Relaxed surfaces of SnGe19Si12 (I-43m)

Miller indices refer to the conventional cell with roughly a = 11.2 Å. A slab's termination, or an adsorbate's site, needn't be the most stable one. Unless it was free, the lattice is the bulk crystal's, which may come from another functional.

A (100) slab (38 Ge, 24 Si and 2 Sn atoms), relaxed in r2SCAN with the first 32 atoms held:
64
Lattice="11.2056 0 0 0 11.2056 0 0 0 24.0866" pbc="T T F"
Ge 7.094 4.112 9.848
Ge 4.112 7.094 9.848
Ge 4.199 1.417 9.935
Ge 9.801 1.404 9.922
Ge 1.417 4.199 9.935
Ge 9.789 7.007 9.935
Ge 1.404 9.801 9.922
Ge 7.007 9.789 9.935
Ge 0 0 11.339
Ge 5.603 0 11.339
Si 2.781 2.781 11.344
Si 8.425 2.781 11.333
Ge 0 5.603 11.339
Sn 5.603 5.603 11.339
Si 2.781 8.425 11.333
Si 8.425 8.425 11.344
Ge 7.007 1.417 12.743
Ge 9.789 4.199 12.743
Ge 1.417 7.007 12.743
Ge 4.199 9.789 12.743
Ge 1.404 1.404 12.756
Ge 4.112 4.112 12.829
Ge 7.094 7.094 12.829
Ge 9.801 9.801 12.756
Si 8.384 0.005 14.12
Si 11.2 2.822 14.12
Si 0.005 8.384 14.12
Si 2.822 11.2 14.12
Si 5.598 2.781 14.161
Si 2.781 5.598 14.161
Si 8.425 5.608 14.161
Si 5.608 8.425 14.161
Ge 3.87 9.433 6.928
Ge 7.339 1.785 6.951
Ge 3.854 3.721 7.036
Ge 7.336 7.483 7.016
Ge 9.072 3.657 7.61
Ge 2.13 7.565 7.604
Ge 2.095 1.99 7.708
Ge 9.098 9.21 7.703
Si 8.317 0.132 8.511
Si 5.624 2.741 8.473
Si 11.176 2.83 8.541
Si 2.86 5.449 8.468
Si 8.338 5.769 8.46
Si 0.023 8.379 8.542
Si 5.575 8.471 8.462
Si 2.891 11.072 8.504
Ge 9.835 1.359 15.531
Ge 1.364 9.827 15.529
Ge 4.285 1.323 15.59
Ge 1.332 4.278 15.587
Ge 6.908 4.276 15.567
Ge 4.288 6.899 15.57
Ge 9.904 6.939 15.577
Ge 6.939 9.902 15.578
Si 7.718 2.157 16.229
Si 2.167 7.708 16.221
Si 3.465 3.452 16.261
Si 9.018 9.018 16.305
Ge 6.112 0.504 17.17
Ge 5.109 5.098 17.158
Ge 0.511 6.106 17.162
Sn 10.778 10.77 17.376

A (110) slab (38 Ge, 24 Si and 2 Sn atoms), relaxed in r2SCAN with the first 32 atoms held:
64
Lattice="9.7043 0 0 -3.2348 9.1493 0 0 0 28.1602" pbc="T T F"
Ge 5.609 7.932 10.988
Si 3.261 1.15 11.105
Ge 5.666 1.136 11.13
Ge 2.417 3.418 11.111
Si -0.003 3.458 11.105
Ge -0.818 5.721 11.13
Si 6.467 5.695 11.098
Si 3.214 7.995 11.098
Sn 0 0 13.097
Ge 2.582 0 13.097
Si 6.449 2.308 13.097
Ge -0.861 2.434 13.097
Ge 3.235 4.575 13.097
Ge 5.674 4.585 13.097
Si 0.027 6.849 13.097
Ge 2.432 6.878 13.097
Si 3.261 1.15 15.088
Ge 5.666 1.136 15.064
Ge 2.417 3.418 15.082
Si -0.003 3.458 15.088
Ge -0.818 5.721 15.064
Si 6.467 5.695 15.096
Si 3.214 7.995 15.096
Ge 5.609 7.932 15.205
Ge 2.417 0.011 17.049
Ge -0.795 2.282 17.049
Si 3.232 4.57 17.029
Ge 6.47 2.287 17.058
Ge 5.651 4.586 17.068
Ge 0 6.862 17.058
Ge 2.439 6.857 17.068
Si 6.467 9.145 17.087
Ge 5.735 1.244 6.854
Ge -0.739 5.822 6.854
Ge 5.756 8.141 6.913
Ge 2.543 3.596 6.953
Si 3.48 1.496 7.677
Si 0.25 3.78 7.677
Si 6.706 6.051 7.665
Si 3.47 8.339 7.665
Ge 2.382 0.001 9.144
Ge -0.793 2.246 9.144
Ge 6.453 2.237 9.073
Si 3.207 4.536 9.114
Ge 5.62 4.549 9.136
Ge -0.042 6.829 9.073
Ge 2.416 6.814 9.136
Si 6.44 9.107 9.059
Si 3.201 1.109 19.048
Ge 5.615 1.089 19.049
Si -0.021 3.388 19.048
Ge 2.384 3.371 18.953
Ge -0.845 5.657 19.049
Ge 5.607 7.93 19.032
Si 6.445 5.661 19.084
Si 3.189 7.964 19.084
Ge 0.229 0.324 20.511
Si 6.744 2.61 20.473
Si 0.213 7.228 20.473
Sn 3.489 4.934 20.714
Ge 2.559 0.165 21.218
Ge -0.697 2.468 21.218
Ge 6.047 4.73 21.339
Ge 2.444 7.278 21.339

A (111) slab (76 Ge, 48 Si and 4 Sn atoms), relaxed in r2SCAN with the first 64 atoms held:
128
Lattice="15.8471 0 0 7.9235 13.724 0 0 0 24.8717" pbc="T T F"
Ge 1.967 1.136 10.432
Ge 5.957 1.146 10.417
Ge 9.89 1.146 10.417
Ge 13.88 1.136 10.432
Ge 3.971 4.586 10.417
Ge 11.876 4.586 10.417
Ge 15.847 4.585 10.44
Ge 13.739 7.932 10.375
Ge 17.955 7.932 10.375
Ge 5.938 7.992 10.417
Ge 9.909 7.992 10.417
Ge 11.894 11.431 10.44
Ge 19.8 11.431 10.44
Ge 7.924 11.453 10.432
Ge 15.847 11.584 10.375
Ge 7.924 4.575 10.583
Ge 3.962 2.287 11.235
Ge 11.885 2.287 11.235
Si 15.847 2.308 11.215
Si 13.848 5.695 11.232
Si 17.846 5.695 11.232
Ge 7.924 9.149 11.235
Si 11.856 9.145 11.232
Sn 15.847 9.149 11.235
Si 19.838 9.145 11.232
Si 9.923 12.57 11.215
Si 13.855 12.608 11.232
Si 17.839 12.608 11.232
Si 21.772 12.57 11.215
Si 7.924 2.275 11.262
Si 5.932 5.725 11.262
Si 9.915 5.725 11.262
Ge 15.847 2.434 13.61
Ge 10.032 12.507 13.61
Ge 21.662 12.507 13.61
Ge 3.953 2.282 13.675
Ge 7.924 2.303 13.667
Ge 11.894 2.282 13.675
Ge 5.957 5.71 13.667
Ge 9.89 5.71 13.667
Ge 13.88 5.721 13.652
Ge 17.814 5.721 13.652
Ge 7.924 9.16 13.675
Ge 11.894 9.16 13.652
Ge 19.8 9.16 13.652
Ge 13.861 12.567 13.652
Ge 17.833 12.567 13.652
Ge 15.847 9.149 13.818
Si 5.925 3.421 14.45
Si 9.923 3.421 14.45
Si 7.924 6.883 14.45
Sn 0 0 14.47
Ge 7.924 0 14.47
Si 13.855 3.458 14.467
Si 17.839 3.458 14.467
Si 15.847 6.849 14.497
Ge 3.962 6.862 14.47
Ge 11.885 6.862 14.47
Si 9.923 10.27 14.467
Si 13.855 10.299 14.497
Si 17.839 10.299 14.497
Si 21.772 10.27 14.467
Si 11.914 13.72 14.467
Si 19.78 13.72 14.467
Ge 5.839 3.371 6.713
Ge 10.008 3.371 6.713
Ge 7.924 6.981 6.713
Ge 0 0 6.761
Ge 15.847 6.953 6.784
Ge 13.945 10.248 6.784
Ge 17.749 10.248 6.784
Ge 3.963 0.018 7.688
Ge 11.884 0.018 7.688
Ge 1.997 3.423 7.688
Ge 13.85 3.423 7.688
Ge 11.939 6.893 7.712
Ge 19.756 6.893 7.712
Ge 5.958 10.283 7.688
Ge 9.889 10.283 7.688
Ge 15.847 13.662 7.712
Sn 7.924 4.575 7.874
Ge 15.847 4.762 7.931
Si 14.001 8.083 7.922
Si 17.694 8.083 7.922
Ge 12.047 11.343 7.931
Si 15.847 11.281 7.922
Ge 19.647 11.343 7.931
Si 1.843 1.064 7.981
Si 14.004 1.064 7.981
Si 5.944 1.297 7.98
Si 9.903 1.297 7.98
Si 4.096 4.499 7.98
Si 11.752 4.499 7.98
Si 6.075 7.927 7.98
Si 9.772 7.927 7.98
Si 7.924 11.596 7.981
Ge 6.003 3.466 16.884
Ge 9.844 3.466 16.884
Ge 14.007 3.508 16.895
Ge 17.687 3.508 16.895
Ge 15.847 6.722 16.935
Ge 7.924 6.792 16.884
Ge 10.041 10.376 16.895
Ge 13.745 10.363 16.935
Ge 17.95 10.363 16.935
Ge 21.653 10.376 16.895
Ge 11.881 13.564 16.895
Ge 19.813 13.564 16.895
Ge 7.924 0.004 16.992
Ge 3.966 6.86 16.992
Ge 11.882 6.86 16.992
Ge 0 0 17.242
Si 2.03 1.172 17.267
Si 5.879 1.155 17.349
Si 9.968 1.155 17.349
Si 13.817 1.172 17.267
Si 3.94 4.514 17.349
Si 11.907 4.514 17.349
Si 5.984 8.055 17.349
Si 9.863 8.055 17.349
Si 7.924 11.38 17.267
Si 13.906 8.029 17.351
Si 17.788 8.029 17.351
Si 15.847 11.39 17.351
Ge 15.847 4.557 18.224
Ge 11.87 11.445 18.224
Ge 19.824 11.445 18.224
Sn 7.924 4.575 18.417

A (411) slab (76 Ge, 48 Si and 4 Sn atoms), relaxed in r2SCAN with the first 40 atoms held:
128
Lattice="15.8471 0 0 -7.9235 16.8084 0 0 0 24.8447" pbc="T T F"
Si 5.932 10.248 11.131
Si 9.915 10.248 11.131
Si -1.999 10.268 11.095
Si 1.999 10.268 11.095
Ge -3.971 14.46 11.116
Ge 0 14.473 11.134
Ge 3.971 14.46 11.116
Ge 7.924 14.564 11.245
Ge 0 3.735 11.778
Si 3.933 3.737 11.773
Sn 7.924 3.735 11.778
Si 11.914 3.737 11.773
Ge -1.967 7.947 11.778
Ge 1.967 7.947 11.778
Ge 5.957 7.93 11.772
Ge 9.89 7.93 11.772
Ge 3.971 1.413 12.446
Ge 11.876 1.413 12.446
Si -1.999 14.024 12.422
Si 1.999 14.024 12.422
Ge 7.924 1.251 12.481
Ge 0 1.391 12.452
Si -5.932 14.017 12.463
Si 5.932 14.017 12.463
Ge -2.108 11.703 13.013
Ge 2.108 11.703 13.013
Si 0 7.441 13.094
Ge 3.962 7.47 13.098
Si 7.924 7.496 13.113
Ge 11.885 7.47 13.098
Ge 5.938 11.678 13.083
Ge 9.909 11.678 13.083
Si 1.999 0.93 13.736
Si 13.848 0.93 13.736
Si 5.932 0.91 13.772
Si 9.915 0.91 13.772
Ge 0 5.135 13.776
Ge 3.971 5.122 13.757
Ge 11.876 5.122 13.757
Ge 7.924 5.226 13.886
Ge 0.034 4.081 7.15
Ge 7.908 4.177 7.098
Si -1.343 15.948 7.286
Si 2.668 15.92 7.295
Ge 5.766 13.456 7.516
Ge 3.278 9.075 7.609
Ge 11.168 9.143 7.625
Ge -5.755 14.484 7.633
Ge 3.908 4.069 7.888
Ge 11.848 4.175 7.869
Si 4.964 15.643 7.859
Si 9.754 3.061 8.338
Ge 2.106 13.906 8.29
Si 1.849 2.864 8.403
Si 6.055 3.058 8.384
Si 13.956 3.095 8.422
Ge 0.004 6.491 8.421
Ge 7.918 6.544 8.414
Si 0.986 8.669 8.408
Si 8.868 8.745 8.438
Ge -2.052 13.998 8.361
Ge 3.899 6.694 8.476
Ge 11.865 6.771 8.496
Ge 1.94 0.292 8.94
Sn 8.03 13.251 8.922
Ge 9.886 0.652 9.037
Ge 13.906 0.674 9.021
Ge 5.923 0.632 9.064
Si 4.057 12.896 9.134
Ge 0.017 12.964 9.088
Si -4.165 13.129 9.072
Ge 0.025 10.535 9.75
Ge 3.945 10.523 9.713
Ge -4.025 10.658 9.687
Si -1.976 6.552 9.824
Si 5.917 6.58 9.788
Ge 7.952 10.626 9.751
Si 1.988 6.445 9.896
Si 9.922 6.514 9.86
Si 7.923 0.025 10.368
Si 0.011 0.072 10.42
Ge 3.906 0.053 10.409
Ge 11.879 0.079 10.402
Ge 10.041 4.223 10.436
Ge 5.789 4.3 10.431
Ge 1.978 4.131 10.502
Ge -1.991 4.268 10.523
Si -3.995 11.239 14.429
Ge 7.911 11.396 14.411
Ge -5.897 15.43 14.378
Ge -1.91 15.4 14.408
Ge 1.93 15.416 14.355
Ge 6.042 15.416 14.401
Si 3.95 11.384 14.49
Sn 0.011 11.608 14.61
Ge 7.906 9.04 14.998
Si -1.973 4.603 15.111
Si 1.97 4.604 15.105
Ge -3.957 8.895 15.129
Ge -0.009 9.014 15.065
Si 5.96 4.614 15.159
Si 9.921 4.604 15.165
Ge 3.891 8.957 15.179
Ge 1.915 2.206 15.779
Ge 6.129 2.198 15.828
Ge 9.721 2.173 15.844
Ge 13.978 2.189 15.796
Si 8.017 15.27 15.806
Si 0.04 15.406 15.831
Ge -3.919 15.458 15.837
Ge 4.036 15.514 15.818
Si -1.9 7.899 15.937
Si 1.861 7.883 15.949
Si 5.969 8.047 15.96
Ge 2.976 13.279 16.041
Si 4.022 1.141 16.077
Si 11.854 1.187 16.19
Ge -4.561 12.662 16.343
Ge 8.555 12.842 16.297
Si 9.83 8.723 16.422
Ge 9.007 6.393 16.591
Ge 0.542 13.144 16.835
Ge -1.34 5.933 17.068
Ge 1.298 5.918 17.059
Ge 6.511 6.067 17.109
Ge 7.919 0.901 17.152
Sn 0.052 0.88 17.354
Si 9.821 11.088 17.387
